Relaxed structures from a DFT study of an O vacancy near the interface of amorphous Al2O3 on amorphous In3GaZn2O8

They can include metastable forms and reference structures, such as a clean host or a free molecule. Learned potentials proposed many of the starting structures, and made any amorphous part.

A reaction's end (Al52Ga10H2In30O157Zn20, charge +2), relaxed in r2SCAN:
271
Lattice="11 0 0 0 11 0 0 0 26.1985" pbc="T T T"
O 0.322 10.035 0.198
O 7.527 9.446 0.255
In 8.226 3.493 0.419
In 2.549 3.747 0.647
O 5.531 7.123 0.607
Zn 6.927 0.218 0.809
Zn 3.578 0.342 0.782
O 9.211 5.165 1.002
Ga 5.728 5.247 1.052
In 3.463 7.436 1.099
In 9.386 9.081 1.089
O 5.975 3.181 1.168
O 1.315 7.707 1.159
O 3.852 5.203 1.43
In 0.085 6.003 1.419
Zn 0.055 2.418 1.618
O 9.189 2.219 1.717
O 3.277 9.666 1.731
O 3.309 2.04 1.915
Zn 1.34 9.689 1.941
O 1.032 3.983 2.267
O 5.869 0.098 2.447
O 9.458 7.467 2.421
O 0.881 0.779 2.55
O 8.871 10.503 2.576
Zn 8.464 5.711 2.715
In 5.336 2.108 2.817
O 6.528 5.625 2.766
O 3.971 7.268 3.156
Zn 4.163 5.201 3.419
Ga 10.346 0.09 3.499
Ga 2.357 1.518 3.456
Zn 8.902 2.734 3.535
In 4.331 9.466 3.537
O 0.599 6.508 3.629
O 0.261 9.431 3.622
O 7.185 1.972 3.933
O 9.47 4.511 4.023
Ga 10.225 7.732 4.121
In 7.307 10.7 4.149
O 4.736 3.535 4.24
O 6.182 8.936 4.239
O 3.616 0.396 4.269
In 0.679 4.439 4.328
Zn 2.348 7.127 4.275
O 10.069 1.501 4.6
In 6.454 6.898 4.57
O 2.685 5.298 4.831
O 1.81 2.574 4.862
O 8.577 7.137 5.032
O 3.004 8.724 5.201
Zn 1.23 9.483 5.335
In 6.399 2.888 5.633
O 8.895 10.163 5.575
O 6.899 4.996 5.694
O 10.898 8.105 5.905
Zn 4.402 0.506 6.03
O 6.446 0.515 6.018
In 3.247 3.835 6.098
In 9.004 5.032 6.062
O 0.141 4.824 6.345
O 5.227 6.941 6.286
In 9.188 1.043 6.469
Zn 1.256 1.555 6.473
O 4.62 2.368 6.64
O 8.217 2.976 6.773
In 8.926 8.429 6.843
O 1.318 10.64 6.824
Zn 0.454 6.571 7.05
In 3.933 8.268 7.09
Zn 5.916 5.479 7.32
O 10.706 1.867 7.516
O 4.385 10.318 7.611
O 2.208 2.843 7.677
O 9.42 6.469 7.664
O 1.845 7.769 7.86
O 7.23 8.79 8.016
In 6.502 10.81 8.04
O 4.25 4.725 8.111
Ga 0.974 9.473 8.168
O 8.425 0.588 8.427
In 4.079 2.598 8.7
O 10.232 9.194 8.797
In 7.87 2.807 8.861
O 6.915 4.863 8.949
O 6.022 1.751 8.991
In 0.468 3.063 8.957
O 4.41 8.026 9.22
Zn 8.716 5.656 9.255
O 9.592 3.93 9.688
Zn 2.396 7.551 9.794
O 1.854 9.722 9.786
In 3.973 10.152 9.779
In 6.624 8.152 9.892
O 3.319 1.153 10.02
In 4.935 5.258 10.046
In 9.372 0.154 10.206
Ga 10.232 8.083 10.325
O 6.083 10.17 10.265
O 10.933 1.471 10.392
O 1.879 3.668 10.369
O 8.586 7.216 10.472
Zn 1.536 0.495 10.596
O 0.641 6.961 10.597
O 4.698 3.332 10.776
O 8.09 1.802 10.895
Zn 6.11 1.908 11.013
O 3.295 6.318 11.084
O 6.083 6.55 11.217
Ga 3.087 2.695 11.544
O 9.945 9.544 11.54
In 1.536 5.279 11.663
In 9.464 3.125 11.764
O 3.709 9.502 11.893
Zn 7.924 6.362 12.2
O 2.239 1.19 12.34
In 4.535 7.52 12.332
Zn 5.584 10.389 12.347
O 10.891 4.418 12.586
O 7.974 4.471 12.594
O 5.411 1.222 12.658
O 6.243 8.67 12.749
O 2.804 3.998 12.874
O 10.171 1.478 13.101
Ga 9.923 8.922 13.29
In 2.411 9.501 13.497
Ga 0.969 1.419 13.574
O 8.651 7.609 13.559
O 0.602 8.254 13.744
O 3.404 7.719 14.026
Ga 5.96 1.758 14.335
O 5.701 3.664 14.254
Al 7.489 4.096 14.261
Al 0.062 4.248 14.315
Zn 3.905 4.287 14.337
O 7.735 2.296 14.612
In 7.135 8.736 14.604
O 1.268 10.859 14.567
O 0.831 2.747 14.81
O 1.19 5.471 14.849
O 9.39 9.975 14.809
O 6.233 10.645 14.813
In 9.389 1.153 14.99
O 9.443 4.445 14.999
Al 0.739 7.142 15.118
O 7.225 5.62 15.315
O 3.407 9.763 15.663
O 4.015 5.819 15.765
Al 3.715 7.717 15.837
O 4.861 1.505 15.894
Al 8.917 5.868 15.928
O 10.12 7.233 15.92
O 5.626 7.75 15.906
Al 4.935 10.726 15.98
O 2.892 3.569 16.277
Al 5.726 5.859 16.346
O 1.995 7.288 16.303
Al 9.732 8.962 16.324
Al 1.82 10.517 16.283
Al 2.293 5.318 16.423
Al 1.19 2.63 16.594
O 10.262 1.91 16.731
O 8.014 8.698 16.657
O 2.026 1.122 16.899
O 0.28 9.694 16.912
Al 4.389 2.865 16.983
H 7.799 0.001 17.137
O 0.416 4.193 17.114
H 8.471 0.344 17.206
O 5.614 4.181 17.194
Al 9.689 3.48 17.414
O 8.769 5.043 17.489
Al 6.476 8.331 17.498
O 5.393 9.887 17.459
O 7.854 2.766 17.802
O 6.585 6.431 17.903
O 3.91 7.748 17.873
Al 7.151 4.411 18.08
O 2.413 5.349 18.231
O 2.547 10.195 18.187
O 4.112 2.026 18.506
Al 4.047 9.367 18.474
Al 0.787 9.588 18.681
Al 2.452 1.094 18.763
Al 7.784 1.396 18.802
O 1.34 2.559 18.782
Al 2.669 6.944 18.864
Al 1.065 4.386 18.975
O 1.271 7.961 19.145
O 6.373 0.55 19.24
O 9.993 3.386 19.214
O 6.746 8.55 19.258
O 10.096 9.075 19.26
O 10.947 5.692 19.415
O 0.754 0.2 19.539
O 9.266 0.849 19.494
Al 10.829 1.839 19.589
Al 7.136 6.8 19.657
O 7.404 4.703 19.829
Al 9.345 4.992 19.946
Al 10.6 7.388 19.885
Al 4.954 1.52 20.035
O 8.849 6.776 19.98
O 4.46 9.334 20.21
Al 9.415 10.273 20.326
O 3.257 0.832 20.44
Al 6.299 9.944 20.385
O 3.38 6.746 20.479
O 1.807 4.284 20.819
O 5.875 6.373 20.848
O 5.889 2.789 20.965
O 7.904 10.187 21.125
O 0.408 1.883 21.292
Al 6.07 4.616 21.312
Al 4.761 7.719 21.31
O 5.471 0.342 21.437
Al 0.909 0.171 21.505
O 1.998 9.778 21.538
O 9.758 4.625 21.625
Al 2.883 5.476 21.585
O 0.06 7.404 21.603
Al 3.712 10.428 21.558
O 10.371 10.372 21.764
O 6.111 8.751 21.981
Al 1.345 3.103 22.062
O 4.304 4.553 22.165
Al 6.448 1.635 22.354
Al 1.617 8.123 22.381
Al 0.036 5.738 22.513
O 3.559 8.25 22.573
O 8.116 2.253 22.692
O 1.825 6.278 22.748
Al 7.48 9.54 22.72
O 7.119 4.83 22.814
O 2.721 2.416 23
Al 8.751 4.065 22.971
O 0.591 4.04 23.303
O 3.897 10.88 23.347
O 0.983 0.394 23.442
Al 4.092 3.415 23.52
O 8.917 8.873 23.508
Al 10.389 9.966 23.466
O 6.937 0.056 23.583
O 5.528 2.389 23.696
O 9.767 5.855 23.781
Al 2.598 0.881 23.91
O 0.679 8.76 23.86
O 4.936 6.393 24.04
Al 6.488 5.73 24.23
Al 4.081 7.866 24.206
Al 8.534 1.523 24.284
Al 9.189 7.341 24.445
Al 5.338 10.766 24.388
O 9.788 0.303 24.58
O 9.295 3.333 24.587
O 7.487 7.08 24.843
O 5.328 9.053 24.82
Al 0.028 3.845 24.948
O 3.961 3.384 25.303
O 2.761 8.005 25.341
Al 0.482 0.591 25.381
O 2.296 0.64 25.586
Al 5.647 2.583 25.599
O 6.538 4.565 25.564
Al 0.97 8.369 25.626
O 7.423 1.767 25.66
O 5.146 0.752 25.849
O 0.393 2.322 25.849
O 10.214 7.731 25.819
Al 6.501 8.184 25.837
O 0.985 4.941 25.952

A reaction's end (Al52Ga10H2In30O157Zn20, charge +2), relaxed in HSE06:
271
Lattice="11 0 0 0 11 0 0 0 26.1985" pbc="T T T"
O 0.322 10.035 0.201
O 7.532 9.444 0.255
In 8.256 3.497 0.39
In 2.58 3.751 0.646
O 5.537 7.146 0.605
Zn 6.912 0.206 0.798
Zn 3.587 0.335 0.76
O 9.23 5.156 1.021
Ga 5.745 5.27 1.045
In 3.472 7.445 1.091
O 1.32 7.689 1.142
In 9.381 9.075 1.079
O 5.993 3.186 1.153
O 3.873 5.205 1.421
In 0.095 5.993 1.397
Zn 0.072 2.414 1.594
O 9.203 2.24 1.709
O 3.277 9.666 1.738
O 3.317 2.031 1.915
Zn 1.339 9.684 1.934
O 1.051 3.977 2.266
O 9.464 7.475 2.41
O 5.871 0.115 2.453
O 0.88 0.784 2.556
O 8.871 10.485 2.587
Zn 8.465 5.717 2.715
In 5.362 2.12 2.79
O 6.521 5.649 2.775
O 3.952 7.264 3.143
Zn 4.16 5.176 3.412
Ga 10.349 0.089 3.484
Ga 2.364 1.511 3.452
Zn 8.904 2.709 3.531
In 4.305 9.45 3.546
O 0.59 6.498 3.618
O 0.262 9.433 3.623
O 7.181 1.967 3.946
O 9.457 4.495 4.022
Ga 10.224 7.729 4.104
In 7.291 10.694 4.147
O 4.731 3.498 4.227
O 6.155 8.938 4.236
O 3.566 0.353 4.288
In 0.665 4.439 4.309
Zn 2.345 7.096 4.264
O 10.053 1.467 4.618
In 6.445 6.905 4.584
O 2.687 5.266 4.834
O 1.792 2.559 4.861
O 8.558 7.133 5.012
O 2.988 8.69 5.208
Zn 1.223 9.471 5.342
In 6.383 2.88 5.628
O 8.835 10.168 5.612
O 6.88 4.982 5.711
O 10.865 8.103 5.891
Zn 4.388 0.513 6.026
O 6.416 0.522 6.013
In 8.983 5.018 6.04
In 3.203 3.79 6.09
O 0.114 4.83 6.307
O 5.236 6.947 6.306
In 9.163 1.041 6.482
Zn 1.217 1.548 6.483
O 4.605 2.381 6.653
O 8.184 2.958 6.794
In 8.9 8.415 6.822
O 1.296 10.628 6.831
Zn 0.418 6.57 7.032
In 3.916 8.26 7.08
Zn 5.88 5.449 7.333
O 10.677 1.843 7.547
O 9.379 6.452 7.635
O 4.384 10.305 7.608
O 2.181 2.835 7.693
O 1.819 7.766 7.853
O 7.217 8.808 7.999
In 6.485 10.814 8.017
O 4.24 4.703 8.17
Ga 0.95 9.466 8.173
O 8.392 0.587 8.447
In 4.052 2.583 8.713
O 10.214 9.184 8.796
In 7.838 2.796 8.88
O 5.994 1.729 9.014
In 0.433 3.016 8.996
O 6.892 4.845 8.982
Zn 8.712 5.623 9.234
O 4.382 8.034 9.193
O 9.564 3.893 9.71
Zn 2.359 7.543 9.782
In 6.569 8.115 9.812
O 1.834 9.715 9.786
In 3.943 10.14 9.756
O 3.3 1.129 10.02
In 4.916 5.225 10.092
In 9.339 0.151 10.211
Ga 10.191 8.09 10.326
O 6.046 10.112 10.292
O 10.903 1.439 10.444
O 1.827 3.689 10.376
O 8.549 7.21 10.423
Zn 1.532 0.48 10.639
O 0.597 6.964 10.604
O 4.659 3.3 10.814
O 8.065 1.793 10.916
Zn 6.074 1.883 11.034
O 3.264 6.325 11.072
O 6.038 6.591 11.208
O 9.896 9.546 11.538
Ga 3.008 2.752 11.568
In 1.481 5.304 11.665
In 9.434 3.087 11.823
O 3.671 9.496 11.902
Zn 7.922 6.346 12.132
In 4.475 7.514 12.338
Zn 5.581 10.337 12.285
O 2.167 1.267 12.359
O 10.874 4.385 12.599
O 7.976 4.482 12.614
O 5.5 1.151 12.738
O 2.811 4.096 12.852
O 6.116 8.657 12.929
O 10.089 1.52 13.282
Ga 9.912 8.95 13.304
O 8.669 7.589 13.485
In 2.408 9.476 13.527
Ga 0.904 1.417 13.634
O 0.595 8.265 13.732
O 3.375 7.692 14.06
O 5.675 3.833 14.236
Ga 5.902 1.994 14.293
Al 0.064 4.247 14.332
Al 7.528 4.175 14.297
Zn 3.814 4.396 14.385
O 7.684 2.374 14.646
In 7.146 8.436 14.649
O 1.291 10.851 14.569
O 0.913 2.794 14.816
O 1.18 5.495 14.831
O 9.392 9.962 14.819
O 9.444 4.476 15.033
Al 0.742 7.16 15.11
O 6.405 10.491 15.085
In 9.273 1.156 15.194
O 7.255 5.705 15.346
O 3.429 9.784 15.641
H 7.081 10.757 15.736
O 4.915 1.508 15.837
O 3.999 5.819 15.837
O 10.125 7.268 15.908
Al 3.693 7.673 15.88
Al 8.951 5.902 15.982
O 5.599 7.722 15.961
Al 4.896 10.736 16.053
O 2.93 3.585 16.281
O 1.966 7.281 16.332
Al 9.725 8.996 16.341
Al 1.83 10.53 16.286
Al 5.721 5.846 16.403
Al 2.201 5.3 16.496
Al 1.224 2.645 16.61
O 8.011 8.629 16.658
H 8.178 0.374 16.838
O 10.383 2.006 16.751
O 2.093 1.135 16.871
O 0.291 9.713 16.909
Al 4.42 2.879 16.961
O 0.504 4.278 17.095
O 5.681 4.154 17.184
Al 9.749 3.538 17.435
O 8.818 5.095 17.537
Al 6.468 8.321 17.53
O 5.367 9.878 17.5
O 7.978 2.804 17.782
O 6.58 6.421 17.937
O 3.894 7.743 17.892
Al 7.209 4.386 18.107
O 2.56 10.198 18.153
O 2.435 5.344 18.288
Al 7.905 1.179 18.366
O 4.183 2.009 18.45
Al 4.028 9.351 18.507
Al 2.507 1.107 18.74
O 1.391 2.567 18.739
Al 0.806 9.598 18.671
Al 2.673 6.939 18.904
Al 1.068 4.388 19.026
O 6.48 0.569 19.168
O 10.123 3.45 19.215
O 1.306 7.994 19.178
O 10.121 9.085 19.243
O 6.762 8.541 19.268
O 9.321 0.837 19.36
O 10.982 5.739 19.437
O 0.808 0.206 19.527
Al 10.861 1.834 19.535
Al 7.159 6.791 19.677
O 7.441 4.728 19.843
Al 10.621 7.423 19.907
Al 5.07 1.528 19.961
Al 9.38 5.028 19.956
O 8.873 6.801 20.001
O 4.486 9.341 20.219
Al 6.35 9.977 20.342
Al 9.444 10.317 20.277
O 3.346 0.846 20.376
O 3.407 6.754 20.504
O 1.826 4.293 20.835
O 5.898 6.384 20.874
O 5.882 2.827 20.961
O 7.948 10.19 21.093
O 0.443 1.89 21.249
Al 6.086 4.63 21.331
Al 4.79 7.741 21.326
O 5.544 0.368 21.384
Al 0.932 0.18 21.479
O 2.051 9.818 21.547
Al 3.763 10.48 21.517
O 9.783 4.643 21.63
Al 2.902 5.487 21.609
O 0.089 7.434 21.619
O 10.396 10.386 21.727
O 6.132 8.785 21.98
Al 1.354 3.103 22.058
O 4.318 4.57 22.199
Al 6.477 1.682 22.311
Al 1.653 8.141 22.384
Al 0.054 5.754 22.515
O 3.572 8.24 22.585
O 8.136 2.281 22.69
Al 7.515 9.562 22.685
O 7.139 4.839 22.829
O 1.833 6.287 22.756
O 2.731 2.412 22.993
Al 8.779 4.086 22.979
O 0.603 4.039 23.301
O 3.947 10.915 23.302
O 0.989 0.407 23.419
Al 10.41 9.975 23.429
Al 4.109 3.396 23.514
O 8.941 8.885 23.48
O 6.988 0.075 23.568
O 5.55 2.379 23.687
O 9.777 5.871 23.77
Al 2.613 0.863 23.88
O 0.704 8.786 23.857
O 4.968 6.426 24.068
Al 6.509 5.747 24.236
Al 4.098 7.888 24.215
Al 8.521 1.498 24.259
Al 9.205 7.361 24.424
Al 5.378 10.794 24.354
O 9.802 0.302 24.552
O 9.319 3.341 24.592
O 7.508 7.101 24.837
O 5.34 9.086 24.813
Al 0.057 3.812 24.94
O 3.982 3.372 25.297
O 2.775 8.021 25.348
Al 0.497 0.573 25.351
O 2.313 0.592 25.548
O 7.437 1.777 25.65
Al 5.667 2.579 25.592
O 6.566 4.595 25.58
Al 0.977 8.382 25.62
O 5.168 0.751 25.836
O 0.422 2.294 25.836
O 10.222 7.747 25.803
Al 6.504 8.195 25.816
O 1.001 4.902 25.959

A reaction's end (Al52Ga10H2In30O157Zn20, charge +2), relaxed in HSE06:
271
Lattice="11 0 0 0 11 0 0 0 26.1985" pbc="T T T"
O 0.316 10.026 0.193
O 7.523 9.439 0.255
In 8.235 3.497 0.412
O 5.52 7.14 0.59
In 2.575 3.754 0.658
Zn 6.913 0.207 0.799
Zn 3.582 0.342 0.777
O 9.226 5.154 1.012
Ga 5.738 5.271 1.045
In 3.461 7.446 1.089
O 1.311 7.686 1.135
In 9.372 9.063 1.084
O 5.994 3.187 1.157
O 3.869 5.207 1.425
In 0.094 5.986 1.409
Zn 0.066 2.412 1.601
O 9.196 2.236 1.712
O 3.275 9.664 1.735
O 3.32 2.038 1.921
Zn 1.337 9.68 1.93
O 1.045 3.978 2.263
O 5.873 0.118 2.45
O 9.473 7.464 2.412
O 0.885 0.781 2.551
O 8.875 10.479 2.582
Zn 8.473 5.708 2.718
In 5.362 2.12 2.798
O 6.529 5.658 2.762
O 3.948 7.272 3.136
Zn 4.169 5.19 3.416
Ga 10.353 0.08 3.482
Ga 2.367 1.508 3.456
Zn 8.91 2.708 3.539
In 4.309 9.449 3.545
O 0.601 6.497 3.615
O 0.27 9.428 3.621
O 7.185 1.964 3.944
O 9.47 4.495 4.021
Ga 10.235 7.726 4.109
O 4.748 3.514 4.224
O 6.168 8.938 4.215
In 7.301 10.694 4.151
O 3.579 0.356 4.285
In 0.681 4.439 4.313
Zn 2.352 7.102 4.275
O 10.059 1.462 4.606
In 6.471 6.912 4.579
O 2.698 5.272 4.833
O 1.808 2.568 4.854
O 8.578 7.139 5.016
O 2.998 8.697 5.214
Zn 1.233 9.477 5.348
In 6.396 2.889 5.623
O 8.856 10.162 5.607
O 6.905 4.991 5.69
O 10.884 8.102 5.892
Zn 4.415 0.502 6.025
O 6.442 0.51 6.019
In 9.005 5.015 6.046
In 3.225 3.806 6.097
O 0.134 4.843 6.303
O 5.253 6.955 6.29
In 9.182 1.036 6.478
Zn 1.233 1.56 6.478
O 4.622 2.374 6.633
O 8.191 2.961 6.777
In 8.923 8.416 6.835
O 1.265 10.642 6.834
Zn 0.438 6.575 7.04
In 3.938 8.257 7.088
Zn 5.915 5.465 7.314
O 10.674 1.951 7.476
O 9.398 6.45 7.643
O 4.405 10.298 7.603
O 2.212 2.83 7.69
O 1.844 7.764 7.852
O 7.247 8.798 8.019
In 6.517 10.808 8.03
O 4.259 4.709 8.12
Ga 0.969 9.46 8.173
O 8.433 0.587 8.448
In 4.091 2.583 8.693
O 10.238 9.164 8.796
In 7.872 2.805 8.861
O 6.034 1.743 8.995
In 0.462 3.023 8.982
O 6.912 4.851 8.956
O 4.413 8.022 9.202
Zn 8.713 5.647 9.25
O 9.588 3.915 9.709
Zn 2.376 7.56 9.793
O 1.874 9.702 9.774
In 3.983 10.138 9.757
In 6.607 8.139 9.859
O 3.345 1.131 9.996
In 4.924 5.254 10.044
In 9.361 0.172 10.236
O 10.966 1.408 10.35
Ga 10.21 8.087 10.332
O 6.073 10.14 10.269
O 1.845 3.685 10.377
O 8.569 7.211 10.469
Zn 1.583 0.477 10.604
O 0.622 6.973 10.621
O 4.679 3.331 10.766
O 8.101 1.822 10.906
Zn 6.1 1.901 11.013
O 3.281 6.323 11.07
O 6.053 6.568 11.195
Ga 3.063 2.75 11.544
O 9.915 9.547 11.547
In 1.513 5.298 11.66
In 9.427 3.172 11.794
O 3.678 9.497 11.902
Zn 7.889 6.4 12.212
O 2.242 1.25 12.328
In 4.505 7.521 12.322
Zn 5.568 10.365 12.334
O 10.886 4.427 12.604
O 7.96 4.503 12.629
O 5.46 1.199 12.668
O 6.193 8.645 12.798
O 2.811 4.059 12.864
O 10.183 1.52 13.112
Ga 9.916 8.937 13.305
In 2.417 9.473 13.529
Ga 0.982 1.435 13.576
O 8.627 7.649 13.571
O 0.591 8.264 13.77
O 3.407 7.708 14.04
Ga 5.965 1.747 14.348
O 5.69 3.653 14.271
Al 7.468 4.097 14.283
Al 0.065 4.253 14.332
Zn 3.893 4.285 14.358
O 7.735 2.301 14.618
In 7.11 8.739 14.624
O 1.304 10.872 14.557
O 0.854 2.76 14.815
O 9.408 10.006 14.818
O 6.237 10.647 14.842
O 1.183 5.48 14.87
In 9.39 1.175 14.987
O 9.45 4.444 15.023
Al 0.732 7.147 15.139
O 7.225 5.61 15.341
O 3.41 9.762 15.675
O 4.015 5.819 15.788
O 4.863 1.504 15.905
Al 8.917 5.865 15.944
O 10.107 7.241 15.925
Al 3.716 7.706 15.853
O 5.627 7.743 15.926
Al 4.936 10.727 15.999
O 2.902 3.572 16.285
O 1.994 7.285 16.317
Al 9.728 8.976 16.319
Al 1.825 10.524 16.286
Al 2.287 5.319 16.44
Al 5.724 5.857 16.369
Al 1.196 2.634 16.601
O 10.265 1.923 16.718
O 8.01 8.717 16.655
O 2.026 1.125 16.905
O 0.285 9.695 16.908
Al 4.395 2.865 16.993
O 0.428 4.196 17.121
H 7.835 0.012 17.154
H 8.509 0.348 17.237
O 5.621 4.18 17.212
Al 9.7 3.486 17.417
O 8.781 5.048 17.507
Al 6.479 8.332 17.506
O 5.392 9.884 17.473
O 7.869 2.775 17.815
O 6.594 6.43 17.912
O 3.905 7.747 17.881
Al 7.161 4.417 18.089
O 2.41 5.351 18.243
O 2.548 10.199 18.187
O 4.116 2.026 18.511
Al 4.042 9.364 18.477
Al 0.79 9.591 18.679
Al 2.457 1.096 18.767
Al 7.795 1.407 18.812
O 1.346 2.56 18.785
Al 2.665 6.945 18.871
Al 1.06 4.385 18.982
O 1.273 7.968 19.149
O 6.383 0.562 19.24
O 10.013 3.394 19.216
O 6.742 8.544 19.263
O 10.104 9.081 19.259
O 10.952 5.7 19.419
O 0.758 0.202 19.541
O 9.278 0.859 19.495
Al 10.842 1.844 19.593
Al 7.139 6.797 19.665
O 7.409 4.711 19.835
Al 9.35 5 19.942
Al 10.603 7.394 19.886
Al 4.961 1.521 20.037
O 8.854 6.781 19.975
O 4.461 9.338 20.209
Al 9.425 10.281 20.321
O 3.265 0.832 20.438
Al 6.301 9.947 20.381
O 3.386 6.746 20.481
O 1.81 4.289 20.826
O 5.879 6.373 20.856
O 5.89 2.795 20.969
O 7.91 10.19 21.109
O 0.424 1.884 21.292
Al 6.073 4.619 21.323
Al 4.766 7.724 21.308
O 5.478 0.348 21.432
Al 0.915 0.172 21.505
O 2.003 9.782 21.54
O 9.762 4.63 21.619
Al 2.886 5.481 21.59
O 0.064 7.409 21.6
Al 3.717 10.43 21.553
O 10.375 10.379 21.759
O 6.113 8.764 21.97
Al 1.348 3.11 22.064
O 4.303 4.555 22.176
Al 6.455 1.644 22.355
Al 1.618 8.127 22.377
Al 0.035 5.743 22.503
O 3.56 8.254 22.568
O 8.118 2.272 22.697
O 1.822 6.284 22.742
Al 7.481 9.554 22.706
O 7.12 4.837 22.822
O 2.716 2.424 23.012
Al 8.762 4.097 22.98
O 0.586 4.048 23.3
O 3.9 10.893 23.334
O 0.986 0.393 23.438
Al 4.096 3.411 23.525
O 8.913 8.882 23.492
Al 10.386 9.967 23.457
O 6.939 0.064 23.567
O 5.528 2.385 23.697
O 9.748 5.864 23.755
Al 2.598 0.881 23.905
O 0.675 8.763 23.853
O 4.942 6.414 24.036
Al 6.486 5.743 24.231
Al 4.081 7.881 24.202
Al 8.548 1.543 24.279
Al 9.185 7.352 24.426
Al 5.343 10.783 24.37
O 9.79 0.307 24.564
O 9.307 3.344 24.589
O 7.486 7.095 24.831
O 5.328 9.072 24.806
Al 0.047 3.817 24.945
O 3.972 3.383 25.307
O 2.761 8.015 25.336
Al 0.486 0.573 25.366
O 2.299 0.622 25.575
O 7.431 1.78 25.648
Al 5.658 2.582 25.596
O 6.549 4.592 25.574
Al 0.963 8.37 25.617
O 5.157 0.753 25.843
O 0.393 2.296 25.836
O 10.204 7.74 25.8
Al 6.494 8.193 25.818
O 0.997 4.905 25.958
